Relaxed point defects in Be2GeSiN4 (I-4)

Each is one defect in a periodic cell, named by the atoms that it adds and removes. Nearby atoms may have rearranged, and its site needn't be the most stable one. Unless it was free, the lattice is the bulk crystal's, which may come from another functional.

One N vacancy (Be24Ge12N47Si12, atomic moments summing to 0.6 μB), loosely relaxed in r2SCAN:
95
Lattice="-6.1724 -6.1724 -4.1333 6.1724 -6.1724 -4.1333 4.1149 -4.1149 8.2666" pbc="T T T"
Be 0.009 -10.279 -6.197
N 1.09 -11.287 -5.208
N -1.08 -9.286 -5.208
N 3.039 -9.29 -5.21
Be 2.058 -10.284 -4.136
Ge -4.107 -8.218 -4.136
Ge 0.011 -8.222 -4.138
Ge 4.116 -8.231 -4.125
Be -6.166 -6.167 -4.128
Be 2.067 -6.172 -4.132
N 3.06 -11.268 -3.057
N 1.073 -9.305 -3.075
N 5.173 -9.321 -3.051
N -5.171 -7.14 -3.056
N -1.05 -7.138 -3.058
N 3.06 -7.142 -3.055
N -3.046 -5.2 -3.054
N 1.067 -5.192 -3.06
N 5.181 -5.194 -3.054
N 1.073 -13.412 -3.047
Be 2.19 -12.446 -2.203
Si 0.011 -10.319 -2.104
Be -2.043 -8.231 -2.079
Be 2.064 -8.246 -2.054
Be 6.173 -8.228 -2.066
Si -4.109 -6.17 -2.066
Si 0.012 -6.172 -2.069
Si 4.117 -6.172 -2.067
Be -2.052 -4.113 -2.066
Be 2.054 -4.124 -2.053
Si 4.108 -10.283 -2.044
N 3.15 -13.336 -1.086
N 5.099 -11.343 -1.069
N -0.955 -9.232 -1.086
N 3.128 -9.246 -1.063
N -3.133 -7.229 -1.076
N 0.978 -7.227 -1.077
N 5.087 -7.235 -1.08
N -0.96 -5.106 -1.08
N 3.136 -5.11 -1.088
N 0.976 -3.111 -1.074
Ge 1.958 -10.414 -0.059
Ge 2.069 -14.399 0.002
Be 4.127 -12.323 0.021
Ge -2.042 -10.284 -0.015
Ge 6.178 -10.278 0.007
Be -4.098 -8.236 -0.013
Be 0.024 -8.244 0
Be 4.095 -8.248 0.004
Ge -2.031 -6.174 -0.011
Ge 2.064 -6.175 0.002
Ge 6.162 -6.163 -0.002
Be 0.004 -4.113 0.009
Be 4.102 -4.102 -0.02
N 5.062 -5.085 1.03
N 1.015 -13.305 1.079
N 5.125 -13.316 1.079
N 3.168 -11.367 1.112
N 7.241 -11.369 1.077
N -3.101 -9.201 1.073
N 1 -9.201 1.077
N 5.13 -9.18 1.086
N -0.985 -7.257 1.076
N 3.127 -7.256 1.079
N 1.005 -5.083 1.077
N 3.117 -3.135 1.072
Si 2.062 -8.243 2.047
Si 2.091 -12.32 2.067
Si 6.182 -12.34 2.07
Be 0.025 -10.271 2.065
Be 4.122 -10.278 2.06
Be 8.239 -10.287 2.065
Si -2.034 -8.236 2.063
Si 6.188 -8.22 2.076
Be 0.013 -6.168 2.072
Be 4.113 -6.157 2.052
Si 2.063 -4.109 2.064
N 1.098 -11.277 3.058
N 5.22 -11.276 3.059
N -1.078 -9.287 3.065
N 3.043 -9.28 3.057
N 7.157 -9.281 3.059
N 1.099 -7.171 3.055
N 5.237 -7.137 3.078
N 3.034 -5.17 3.055
N 1.093 -3.049 3.059
Be 2.069 -10.28 4.135
Ge 0.014 -8.224 4.135
Ge 4.115 -8.225 4.134
Be 2.062 -6.168 4.128
Be 6.089 -6.264 4.286
N 3.061 -7.136 5.211
N 5.178 -5.199 5.217
Si 4.109 -6.17 6.214
N 3.145 -5.108 7.197

One N vacancy (Be24Ge12N47Si12, charge +2, atomic moments summing to 0.6 μB), loosely relaxed in r2SCAN:
95
Lattice="-6.1724 -6.1724 -4.1333 6.1724 -6.1724 -4.1333 4.1149 -4.1149 8.2666" pbc="T T T"
Be 0.004 -10.282 -6.211
N 1.088 -11.281 -5.212
N -1.088 -9.281 -5.219
N 3.024 -9.289 -5.207
Be -2.081 -10.257 -4.158
Be 2.064 -10.292 -4.157
Ge -0.008 -8.189 -4.174
Ge 0.02 -12.346 -4.144
Ge 4.108 -8.229 -4.128
N 3.048 -11.28 -3.057
N 1.075 -9.291 -3.077
N 5.168 -9.319 -3.055
N -5.177 -7.147 -3.052
N -1.056 -7.144 -3.054
N 3.057 -7.133 -3.055
N -3.052 -5.203 -3.057
N 1.062 -5.203 -3.058
N 5.18 -5.197 -3.055
N 1.073 -13.413 -3.036
N -1.025 -11.274 -3.022
Be 2.283 -12.553 -2.273
Si -0.1 -10.123 -2.182
Si 4.125 -10.299 -2.07
Be -2.09 -8.196 -2.094
Be 2.067 -8.195 -2.071
Be 6.174 -8.234 -2.067
Si -4.115 -6.17 -2.074
Si 0.008 -6.172 -2.063
Si 4.12 -6.169 -2.065
Be -2.064 -4.115 -2.066
Be 2.045 -4.139 -2.043
N 3.157 -13.357 -1.094
N 5.09 -11.344 -1.074
N 3.13 -9.228 -1.103
N -3.14 -7.233 -1.079
N 0.979 -7.229 -1.072
N 5.088 -7.23 -1.066
N -0.964 -5.106 -1.081
N 3.152 -5.11 -1.067
N 0.973 -3.122 -1.073
N -0.96 -9.224 -1.04
Be 4.128 -12.345 -0.016
Ge 6.179 -10.286 0.002
Ge 2.064 -10.236 0.007
Be 0.015 -8.206 0.015
Be 4.127 -8.213 0.025
Ge -2.027 -6.18 -0.025
Ge 2.061 -6.167 0.01
Be 0.002 -4.116 0.007
Ge 2.051 -2.054 0.001
Be 0.003 -0.005 0.005
N 3.093 -11.383 1.034
N 1.004 -13.321 1.064
N 5.11 -13.314 1.069
N 7.237 -11.374 1.073
N -3.103 -9.209 1.073
N 0.985 -9.197 1.08
N 5.125 -9.182 1.079
N -0.987 -7.256 1.076
N 3.128 -7.254 1.083
N 1 -5.083 1.08
N 3.125 -3.139 1.077
Si 2.048 -12.338 2.062
Si 6.177 -12.346 2.056
Be 0.006 -10.292 2.084
Be 4.127 -10.254 2.055
Be 8.231 -10.297 2.066
Si -2.021 -8.258 2.058
Si 2.066 -8.222 2.073
Si 6.186 -8.231 2.083
Be 0.008 -6.168 2.071
Be 4.11 -6.173 2.09
Si 2.057 -4.114 2.066
N 5.202 -11.269 3.033
N 3.034 -9.295 3.049
N 1.087 -11.286 3.055
N -1.074 -9.303 3.062
N 7.152 -9.293 3.056
N 1.087 -7.173 3.055
N 5.22 -7.157 3.084
N 3.034 -5.178 3.053
N 1.091 -3.053 3.06
Be 2.049 -10.284 4.133
Be 6.179 -10.282 4.132
Ge 0.005 -8.23 4.136
Ge 4.092 -8.247 4.147
Ge 8.242 -8.247 4.124
Be 2.054 -6.174 4.134
Ge 4.104 -4.138 4.14
Be 2.078 -2.083 4.112
Be 5.989 -6.38 4.357
N 3.05 -7.144 5.214
N 5.176 -5.215 5.219
Si 4.093 -6.183 6.227
N 3.138 -5.111 7.198

One N vacancy (Be24Ge12N47Si12, charge +3), relaxed in HSE06:
95
Lattice="-6.1724 -6.1724 -4.1333 6.1724 -6.1724 -4.1333 4.1149 -4.1149 8.2666" pbc="T T T"
Be 0.003 -10.288 -6.216
N 1.087 -11.283 -5.217
N -1.09 -9.281 -5.221
N 3.023 -9.291 -5.204
Ge 0.029 -12.348 -4.157
Be 2.059 -10.302 -4.168
Ge -0.011 -8.163 -4.206
Ge 4.105 -8.234 -4.128
Be -2.072 -6.169 -4.13
Be 2.074 -6.165 -4.128
N 3.047 -11.294 -3.062
N 1.043 -9.299 -3.088
N 5.163 -9.323 -3.058
N -5.176 -7.152 -3.055
N -1.055 -7.15 -3.06
N 3.052 -7.147 -3.052
N -3.053 -5.204 -3.059
N 1.059 -5.204 -3.062
N 5.177 -5.198 -3.059
Be 2.309 -12.594 -2.307
Si -0.259 -10.029 -2.319
Si 4.132 -10.32 -2.087
Be -2.117 -8.174 -2.103
Be 2.039 -8.191 -2.079
Be 6.174 -8.238 -2.071
Si -4.116 -6.173 -2.077
Si 0.007 -6.171 -2.064
Si 4.117 -6.172 -2.073
Be -2.066 -4.117 -2.063
Be 2.039 -4.147 -2.045
N 3.162 -13.365 -1.099
N 5.088 -11.342 -1.068
N 3.118 -9.239 -1.126
N -3.139 -7.233 -1.079
N 0.979 -7.232 -1.073
N 5.092 -7.226 -1.068
N -0.965 -5.11 -1.082
N 3.139 -5.116 -1.079
N 0.976 -3.124 -1.074
N -0.948 -9.255 -1.022
Be 4.06 -4.093 -0.06
Be 4.146 -12.365 -0.029
Ge 6.184 -10.286 0.001
Be 0.024 -8.205 0.004
Be 4.165 -8.167 0.03
Ge -2.02 -6.187 -0.032
Ge 2.054 -6.164 0.005
Be 0.002 -4.118 0.005
Ge 2.045 -2.056 0.001
Be 0.002 -0.01 0.006
Ge 2.296 -10.071 0.212
N 1.01 -13.322 1.051
N 5.11 -13.318 1.071
N 3.12 -11.409 1.054
N 7.236 -11.366 1.075
N -3.098 -9.214 1.069
N 1 -9.19 1.097
N 5.122 -9.181 1.076
N -0.981 -7.264 1.068
N 3.116 -7.257 1.083
N 7.237 -7.237 1.097
N 1 -5.087 1.079
N 5.119 -5.125 1.082
N 3.127 -3.141 1.07
Si 2.032 -12.351 2.068
Si 6.185 -12.351 2.051
Be 0.002 -10.31 2.095
Be 8.232 -10.297 2.069
Be 4.18 -10.24 2.103
Si -2.013 -8.268 2.055
Si 2.057 -8.176 2.119
Si 6.188 -8.23 2.088
Be 0.005 -6.166 2.07
Be 4.1 -6.178 2.095
Si 2.056 -4.116 2.066
N 5.219 -11.263 3.033
N 3.035 -9.285 3.049
N 1.086 -11.291 3.057
N -1.064 -9.309 3.06
N 7.154 -9.291 3.057
N 1.07 -7.156 3.08
N 5.215 -7.158 3.089
N 3.034 -5.181 3.051
N 1.089 -3.056 3.059
Ge 8.248 -8.252 4.117
Ge -0.003 -8.237 4.144
Be 2.052 -6.165 4.148
Ge 4.098 -4.157 4.147
Be 2.079 -2.09 4.107
Ge 4.091 -8.245 4.157
Be 5.96 -6.417 4.387
N 3.048 -7.145 5.216
N 5.176 -5.222 5.222
Si 4.086 -6.185 6.236
N 3.133 -5.115 7.204

One N vacancy (Be24Ge12N47Si12, charge +2, atomic moments summing to 0.5 μB), loosely relaxed in HSE06:
95
Lattice="-6.1724 -6.1724 -4.1333 6.1724 -6.1724 -4.1333 4.1149 -4.1149 8.2666" pbc="T T T"
Be 0.006 -10.283 -6.21
N 1.09 -11.283 -5.21
N -1.085 -9.28 -5.217
N 3.028 -9.287 -5.206
Be -2.08 -10.261 -4.16
Be 2.066 -10.293 -4.157
Ge -0.007 -8.182 -4.18
Ge 0.021 -12.345 -4.148
Ge 4.11 -8.229 -4.129
Be -2.065 -6.17 -4.132
N 3.052 -11.284 -3.055
N 1.067 -9.291 -3.08
N 5.167 -9.317 -3.059
N -5.173 -7.148 -3.055
N -1.053 -7.148 -3.055
N 3.058 -7.139 -3.055
N -3.052 -5.199 -3.058
N 1.063 -5.201 -3.059
N 5.18 -5.194 -3.056
N -1.019 -11.276 -3.02
Be 2.28 -12.555 -2.274
Si -0.112 -10.113 -2.185
Si 4.127 -10.298 -2.072
Be -2.092 -8.194 -2.092
Be 2.064 -8.198 -2.071
Be 6.175 -8.233 -2.067
Si -4.113 -6.171 -2.075
Si 0.01 -6.171 -2.065
Si 4.121 -6.169 -2.067
Be -2.061 -4.114 -2.066
Be 2.048 -4.14 -2.044
N 3.153 -13.359 -1.093
N 5.088 -11.342 -1.071
N 3.128 -9.232 -1.101
N -3.138 -7.229 -1.075
N 0.981 -7.227 -1.07
N 5.091 -7.226 -1.066
N -0.962 -5.107 -1.08
N 3.151 -5.112 -1.067
N 0.979 -3.119 -1.074
N -0.967 -9.227 -1.034
Be 4.126 -12.346 -0.015
Ge 6.179 -10.284 0
Ge 2.064 -10.236 0.006
Be 0.014 -8.206 0.016
Be 4.127 -8.209 0.02
Ge -2.025 -6.178 -0.027
Ge 2.062 -6.167 0.009
Be 0.005 -4.114 0.007
Ge 2.054 -2.055 0.004
Be 0.004 -0.004 0.006
N 3.087 -11.379 1.032
N 1.01 -13.321 1.062
N 5.111 -13.314 1.069
N 7.235 -11.368 1.071
N -3.102 -9.208 1.072
N 0.988 -9.2 1.079
N 5.118 -9.188 1.074
N -0.99 -7.256 1.075
N 3.123 -7.256 1.082
N 7.237 -7.239 1.101
N 1.004 -5.085 1.078
N 3.127 -3.141 1.076
Si 2.049 -12.337 2.066
Si 6.18 -12.347 2.054
Be 0.005 -10.294 2.084
Be 4.127 -10.258 2.059
Be 8.231 -10.296 2.067
Si -2.022 -8.259 2.061
Si 2.058 -8.215 2.076
Si 6.179 -8.238 2.08
Be 0.007 -6.166 2.071
Be 4.11 -6.176 2.09
Si 2.057 -4.113 2.067
N 5.206 -11.27 3.032
N 3.03 -9.293 3.045
N 1.084 -11.287 3.057
N -1.069 -9.301 3.063
N 7.152 -9.289 3.056
N 1.082 -7.17 3.061
N 5.22 -7.161 3.088
N 3.037 -5.177 3.051
N 1.09 -3.053 3.062
Be 6.182 -10.283 4.133
Ge 4.092 -8.253 4.145
Ge 8.243 -8.252 4.125
Ge 0.004 -8.229 4.138
Be 2.054 -6.172 4.135
Ge 4.102 -4.142 4.142
Be 2.076 -2.08 4.113
Be 5.99 -6.383 4.359
N 3.054 -7.147 5.208
N 5.172 -5.218 5.219
Si 4.089 -6.185 6.229
N 3.138 -5.111 7.2

One N vacancy (Be24Ge12N47Si12, charge +1), loosely relaxed in HSE06:
95
Lattice="-6.1724 -6.1724 -4.1333 6.1724 -6.1724 -4.1333 4.1149 -4.1149 8.2666" pbc="T T T"
Be 0.005 -10.276 -6.205
N 1.088 -11.28 -5.205
N -1.085 -9.276 -5.216
N 3.027 -9.282 -5.208
Ge -0.002 -8.208 -4.153
Ge 0.013 -12.332 -4.127
Be -2.048 -10.265 -4.125
Be 2.063 -10.283 -4.144
Ge -4.112 -8.229 -4.127
Ge 4.11 -8.227 -4.127
Be -6.167 -6.174 -4.127
Be -2.061 -6.174 -4.134
N 3.057 -11.278 -3.053
N 1.077 -9.289 -3.069
N 5.168 -9.314 -3.056
N -5.17 -7.145 -3.053
N -1.053 -7.145 -3.054
N 3.062 -7.131 -3.058
N -3.056 -5.198 -3.059
N 1.061 -5.197 -3.06
N 5.179 -5.189 -3.056
N 1.071 -13.412 -3.035
N -0.987 -11.254 -2.987
Be 2.259 -12.525 -2.25
Si 4.116 -10.28 -2.056
Be -2.064 -8.218 -2.073
Be 2.078 -8.208 -2.066
Be 6.174 -8.226 -2.061
Si -4.114 -6.167 -2.067
Si 0.009 -6.173 -2.066
Si 4.124 -6.167 -2.063
Be -2.063 -4.112 -2.067
Si 0.036 -10.202 -2.041
Be 2.055 -4.135 -2.043
N 3.149 -13.357 -1.094
N 5.091 -11.341 -1.077
N -0.973 -9.212 -1.052
N 3.125 -9.234 -1.082
N -3.138 -7.226 -1.073
N 0.981 -7.223 -1.071
N 5.094 -7.218 -1.062
N -0.962 -5.105 -1.081
N 3.161 -5.109 -1.058
N 0.978 -3.116 -1.074
Ge 1.914 -10.324 -0.137
Be 4.11 -12.329 -0.011
Ge 6.174 -10.284 0
Be 0.008 -8.213 0.018
Be 4.104 -8.236 0.005
Ge -2.029 -6.172 -0.022
Ge 2.066 -6.17 0.009
Be 0.004 -4.112 0.008
N 3.051 -11.362 0.998
N 1.005 -13.323 1.068
N 5.11 -13.311 1.066
N 7.234 -11.371 1.069
N -3.102 -9.207 1.074
N 0.987 -9.21 1.061
N 5.119 -9.191 1.074
N 3.128 -7.252 1.081
N -0.995 -7.25 1.078
N 1.006 -5.083 1.078
N 3.125 -3.141 1.08
Be 4.088 -10.277 2.024
Si 2.057 -8.243 2.044
Si 2.059 -12.324 2.055
Si 6.171 -12.341 2.057
Be 0.013 -10.284 2.071
Be 8.231 -10.295 2.063
Si -2.025 -8.254 2.062
Si 6.177 -8.237 2.073
Be 0.009 -6.167 2.07
Be 4.125 -6.168 2.084
Si 2.061 -4.113 2.069
N 5.19 -11.277 3.035
N 3.027 -9.298 3.042
N 1.092 -7.179 3.047
N 1.081 -11.288 3.058
N -1.072 -9.297 3.064
N 7.149 -9.29 3.054
N 5.222 -7.165 3.088
N 3.039 -5.175 3.055
N 1.091 -3.053 3.062
Be 6.172 -10.286 4.127
Ge 4.09 -8.255 4.134
Ge 0.007 -8.222 4.132
Ge 8.238 -8.247 4.125
Be 2.056 -6.176 4.126
Ge 4.112 -4.124 4.131
Be 2.074 -2.074 4.116
Be 6.014 -6.351 4.333
N 3.057 -7.149 5.207
N 5.168 -5.217 5.216
Si 4.092 -6.181 6.224
N 3.137 -5.11 7.199

One N vacancy (Be24Ge12N47Si12, atomic moments summing to 0.6 μB), relaxed in HSE06:
95
Lattice="-6.1724 -6.1724 -4.1333 6.1724 -6.1724 -4.1333 4.1149 -4.1149 8.2666" pbc="T T T"
Be 0.009 -10.28 -6.196
N 1.09 -11.287 -5.207
N -1.079 -9.285 -5.206
N 3.04 -9.288 -5.208
Ge -0.009 -12.332 -4.135
Be 2.056 -10.283 -4.133
Ge -4.107 -8.219 -4.136
Ge 0.011 -8.222 -4.138
Ge 4.116 -8.231 -4.125
Be -6.165 -6.168 -4.128
Be 2.067 -6.173 -4.131
N 3.063 -11.27 -3.054
N 1.068 -9.305 -3.072
N 5.171 -9.319 -3.053
N -5.168 -7.142 -3.057
N -1.048 -7.139 -3.06
N 3.064 -7.143 -3.056
N -3.049 -5.198 -3.056
N 1.064 -5.189 -3.062
N 5.179 -5.192 -3.056
N 1.069 -13.407 -3.046
Be 2.195 -12.45 -2.203
Si 0.011 -10.319 -2.094
Be -2.045 -8.229 -2.078
Be 2.063 -8.245 -2.054
Be 6.173 -8.228 -2.065
Si -4.11 -6.169 -2.067
Si 0.012 -6.172 -2.069
Si 4.118 -6.171 -2.066
Be -2.053 -4.112 -2.066
Be 2.057 -4.123 -2.055
Si 4.109 -10.281 -2.042
N 3.148 -13.34 -1.084
N 5.1 -11.341 -1.069
N -0.96 -9.23 -1.086
N 3.124 -9.247 -1.059
N -3.132 -7.226 -1.075
N 0.98 -7.225 -1.075
N 5.092 -7.231 -1.077
N -0.961 -5.108 -1.078
N 3.135 -5.11 -1.086
N 0.979 -3.108 -1.074
Ge 1.955 -10.42 -0.067
Ge 2.069 -14.402 0.001
Be 4.128 -12.324 0.022
Ge -2.042 -10.283 -0.017
Ge 6.178 -10.279 0.006
Be -4.098 -8.235 -0.012
Be 0.023 -8.243 -0.001
Be 4.096 -8.247 0.003
Ge -2.032 -6.173 -0.012
Ge 2.065 -6.173 0.002
Be 0.005 -4.112 0.008
Be 4.104 -4.104 -0.018
N 5.067 -5.084 1.033
N 1.019 -13.306 1.077
N 5.128 -13.319 1.078
N 3.165 -11.363 1.108
N 7.239 -11.367 1.075
N -3.099 -9.203 1.072
N 1.002 -9.206 1.071
N 5.132 -9.182 1.083
N -0.989 -7.254 1.074
N 3.124 -7.254 1.077
N 1.007 -5.084 1.076
N 3.116 -3.133 1.071
Si 2.061 -8.245 2.045
Si 2.091 -12.319 2.069
Si 6.181 -12.34 2.069
Be 0.026 -10.271 2.064
Be 4.122 -10.28 2.06
Be 8.239 -10.287 2.065
Si -2.033 -8.237 2.063
Si 6.187 -8.222 2.076
Be 0.013 -6.169 2.072
Be 4.112 -6.157 2.052
Si 2.063 -4.109 2.064
N 1.095 -11.28 3.059
N 5.219 -11.278 3.061
N -1.075 -9.286 3.065
N 3.043 -9.279 3.057
N 7.158 -9.28 3.06
N 1.098 -7.174 3.055
N 5.236 -7.141 3.079
N 3.036 -5.168 3.056
N 1.092 -3.051 3.062
Be 2.068 -10.281 4.134
Ge 0.015 -8.224 4.134
Ge 4.113 -8.226 4.133
Be 2.061 -6.169 4.127
Be 6.089 -6.265 4.286
N 3.063 -7.138 5.209
N 5.175 -5.198 5.214
Si 4.108 -6.169 6.213
N 3.144 -5.11 7.199

One N vacancy (Be24Ge12N47Si12, charge -1), loosely relaxed in HSE06:
95
Lattice="-6.1724 -6.1724 -4.1333 6.1724 -6.1724 -4.1333 4.1149 -4.1149 8.2666" pbc="T T T"
Be -0.005 -12.332 -8.257
Be 0.002 -10.284 -6.193
N 1.084 -11.3 -5.215
N -1.082 -9.29 -5.196
N 3.042 -9.286 -5.228
Be 2.054 -10.28 -4.145
Ge -4.107 -8.221 -4.132
Ge 0.017 -8.223 -4.137
Ge 4.105 -8.236 -4.125
Be -2.044 -6.162 -4.126
Be 2.067 -6.173 -4.13
N 3.066 -11.256 -3.088
N 1.08 -9.292 -3.101
N 5.155 -9.327 -3.05
N -5.173 -7.144 -3.06
N -1.048 -7.145 -3.06
N 3.055 -7.149 -3.057
N -3.055 -5.198 -3.059
N 1.063 -5.187 -3.062
N 5.168 -5.19 -3.056
Be 1.984 -12.298 -2.239
Si 0.134 -10.481 -2.169
Be -2.004 -8.27 -2.08
Be 2.045 -8.27 -2.054
Be 6.16 -8.236 -2.071
Si -4.109 -6.179 -2.067
Si 0.012 -6.175 -2.071
Si 4.109 -6.177 -2.07
Be -2.051 -4.111 -2.073
Be 2.056 -4.126 -2.055
Si 4.077 -10.288 -2.038
N 3.098 -13.299 -1.097
N 5.086 -11.343 -1.071
N -0.875 -9.317 -1.115
N -3.121 -7.243 -1.087
N 0.974 -7.23 -1.075
N 5.077 -7.246 -1.094
N -0.962 -5.11 -1.086
N 3.12 -5.117 -1.097
N 0.972 -3.108 -1.068
N 3.084 -9.279 -1.039
Ge 2.064 -14.386 -0.003
Be 4.105 -12.312 0.025
Ge 1.887 -10.453 0.02
Ge -2.01 -10.285 -0.03
Ge 6.166 -10.276 0
Be 0.03 -8.269 -0.004
Be 4.074 -8.264 0
Ge -2.041 -6.174 -0.013
Ge 2.063 -6.182 0
Ge 6.151 -6.177 0
Be -0.004 -4.117 0.01
Be 4.093 -4.118 -0.023
N 7.233 -7.302 1.027
N 5.019 -5.095 0.994
N 1.019 -13.32 1.105
N 5.119 -13.313 1.083
N 3.185 -11.358 1.146
N 7.234 -11.356 1.075
N -3.091 -9.209 1.058
N 0.991 -9.158 1.131
N 5.116 -9.188 1.084
N -1.001 -7.256 1.071
N 3.12 -7.256 1.084
N 1.003 -5.093 1.074
N 3.116 -3.14 1.07
Be 4.115 -6.15 2.036
Si 2.097 -12.321 2.078
Si 6.175 -12.33 2.068
Be 4.124 -10.278 2.07
Be 8.239 -10.281 2.06
Be 0.014 -10.248 2.078
Si -2.071 -8.208 2.065
Si 2.059 -8.22 2.075
Si 6.188 -8.226 2.061
Be 0.002 -6.169 2.073
Si 2.064 -4.119 2.061
N 1.085 -3.065 3.044
N 1.095 -11.276 3.066
N 5.223 -11.27 3.065
N -1.105 -9.263 3.075
N 3.048 -9.262 3.073
N 7.156 -9.279 3.06
N 1.095 -7.149 3.082
N 5.264 -7.121 3.076
N 3.039 -5.168 3.059
Ge 0.003 -8.216 4.137
Ge 4.136 -8.204 4.129
Be 2.063 -6.154 4.138
Be 2.069 -2.08 4.11
Be 6.163 -6.197 4.293
N 3.07 -7.133 5.21
N 5.174 -5.194 5.235
Si 4.108 -6.163 6.219
N 3.137 -5.11 7.205

Ge in place of one Si atom (Be24Ge13N48Si11, charge +2), loosely relaxed in r2SCAN:
96
Lattice="-6.1724 -6.1724 -4.1333 6.1724 -6.1724 -4.1333 4.1149 -4.1149 8.2666" pbc="T T T"
Be -0.009 -10.277 -6.229
N 1.079 -11.291 -5.235
N -1.09 -9.28 -5.236
N 3.04 -9.293 -5.249
Be 2.095 -10.29 -4.224
Ge 0.004 -8.17 -4.228
Ge 4.09 -8.243 -4.126
Be 6.153 -6.173 -4.132
N 1.166 -9.22 -3.209
N 3.04 -11.294 -3.079
N -3.03 -9.306 -3.064
N 5.15 -9.347 -3.066
N -5.184 -7.155 -3.068
N -1.044 -7.17 -3.053
N 3.04 -7.138 -3.072
N -3.054 -5.205 -3.07
N 1.068 -5.215 -3.054
N 5.165 -5.186 -3.068
Ge 0.004 -10.288 -2.363
Be 2.27 -12.566 -2.305
Be -2.259 -8.026 -2.305
Si 4.102 -10.308 -2.067
Be 6.156 -8.26 -2.101
Be 2.071 -8.202 -2.084
Si -4.132 -6.161 -2.102
Si 0.021 -6.185 -2.058
Si 4.101 -6.171 -2.098
Be -2.056 -4.121 -2.084
Be 2.045 -4.131 -2.069
N 3.141 -13.344 -1.109
N 5.084 -11.348 -1.08
N 3.115 -9.239 -1.095
N 0.974 -7.259 -1.065
N 5.067 -7.27 -1.134
N -3.135 -7.237 -1.111
N -0.96 -5.122 -1.087
N 3.124 -5.118 -1.106
N 0.959 -3.163 -1.046
N 0.529 -10.908 -0.713
N -0.528 -9.666 -0.714
Ge 6.168 -6.239 -0.094
Be 4.078 -4.12 -0.083
Be 4.117 -12.331 -0.014
Ge 6.174 -10.281 -0.009
Be 4.115 -8.226 -0.014
Ge -2.016 -6.192 -0.035
Ge 2.066 -6.176 0.002
Be 0.001 -4.139 0.02
Ge 2.031 -2.063 -0.026
Ge 2.074 -10.174 0.101
Be 0.113 -8.243 0.113
N 5.016 -5.188 0.927
N 0.987 -13.295 1.057
N 5.105 -13.303 1.066
N 3.106 -11.364 1.055
N 7.244 -11.355 1.067
N -3.098 -9.2 1.056
N 5.119 -9.173 1.057
N -0.982 -7.279 1.062
N 3.129 -7.258 1.079
N 7.234 -7.244 1.062
N 1.016 -5.091 1.087
N 1.042 -9.147 1.213
Si 2.045 -12.335 2.049
Si 6.183 -12.334 2.039
Be 0.002 -10.285 2.132
Be 8.216 -10.292 2.079
Be 4.136 -10.25 2.052
Si -2.027 -8.253 2.062
Si 2.099 -8.181 2.136
Si 6.169 -8.218 2.072
Be 0.021 -6.162 2.079
Be 4.113 -6.196 2.054
Si 2.074 -4.116 2.07
N 5.215 -11.243 3.005
N 7.145 -9.276 3.045
N 1.091 -3.057 3.042
N 1.094 -11.289 3.069
N -1.087 -9.287 3.076
N 3.065 -9.276 3.082
N 1.098 -7.134 3.092
N 5.214 -7.144 3.067
N 3.061 -5.173 3.05
Be 2.057 -10.259 4.113
Be 6.178 -10.277 4.118
Ge 0.002 -8.213 4.136
Ge 8.218 -8.221 4.123
Be 2.075 -2.096 4.09
Ge 4.137 -8.222 4.16
Be 2.057 -6.167 4.154
Be 6.071 -6.159 4.248
Ge 4.102 -4.23 4.237
N 3.049 -7.155 5.222
N 5.131 -5.257 5.349
Si 4.069 -6.219 6.274
N 3.114 -5.12 7.219
